Relaxed point defects in CuGe64 (R-3m)

Each is one defect in a periodic cell, named by the atoms that it adds and removes. Nearby atoms may have rearranged, and its site needn't be the most stable one. Unless it was free, the lattice is the bulk crystal's, which may come from another functional.

One interstitial Cl atom (ClCuGe64), relaxed in r2SCAN with the lattice free:
66
Lattice="-8.1325 4.6869 6.5454 -8.1322 -4.6085 -6.6004 0.0676 -9.3606 6.619" pbc="T T T"
Ge -8.138 -6.96 -3.752
Ge -10.19 -3.415 -3.756
Ge -6.025 -3.45 -3.611
Ge -8.169 -4.588 -2.886
Ge -8.667 -11.275 -0.701
Ge -14.156 -1.237 -0.564
Ge -6.094 -8.174 -0.463
Ge -10.242 -7.995 -0.5
Ge -12.171 -4.633 -0.485
Ge -2.058 -1.167 -0.494
Ge -10.136 -1.128 -0.483
Ge -6.106 -1.114 -0.514
Ge -4.039 -4.656 -0.436
Ge -8.099 -4.646 -0.425
Ge -8.26 -9.109 0.337
Ge -12.153 -2.343 0.331
Ge -8.108 -2.295 0.328
Ge -4.091 -2.308 0.329
Ge -6.06 -5.836 0.357
Ge -10.165 -5.734 0.351
Ge -12.946 0.542 0.802
Cu -15.274 -0.257 1.366
Ge -2.11 -5.763 2.739
Ge -12.161 -9.259 2.821
Ge -8.137 -9.291 2.804
Ge -4.028 -9.316 2.824
Ge -14.226 -5.779 2.84
Ge -10.148 -5.788 2.812
Ge -6.09 -5.808 2.822
Ge -12.183 -2.296 2.809
Ge -8.126 -2.293 2.806
Ge -4.105 -2.276 2.794
Ge -10.136 1.196 2.804
Ge -6.106 1.23 2.802
Ge -6.082 -10.437 3.628
Ge -8.109 -6.96 3.637
Ge -4.062 -6.981 3.645
Ge -10.15 -3.463 3.634
Ge -6.104 -3.469 3.638
Ge -14.225 -3.439 3.617
Ge -2.09 -3.449 3.624
Ge -8.108 0.043 3.635
Ge -4.091 0.038 3.647
Ge -10.142 -10.443 3.663
Ge -12.154 -6.937 3.657
Ge -12.153 0.025 3.679
Ge -11.851 -6.957 6.103
Ge -7.962 -6.956 6.104
Ge -4.031 -6.989 6.127
Ge -10.149 -3.463 6.101
Ge -6.09 -3.48 6.115
Ge -8.099 -0.03 6.102
Cl -14.693 -7.119 6.222
Ge -9.885 -8.15 6.948
Ge -6.006 -8.15 6.948
Ge -12.154 -4.644 6.901
Ge -8.109 -4.632 6.93
Ge -4.062 -4.647 6.946
Ge -10.166 -1.125 6.869
Ge -8.169 2.309 6.868
Ge -2.062 -8.208 6.989
Ge -6.06 -1.166 6.963
Ge -8.137 -4.623 9.406
Ge -8.26 -2.236 10.057
Ge -10.142 -5.818 10.205
Ge -6.082 -5.783 10.211
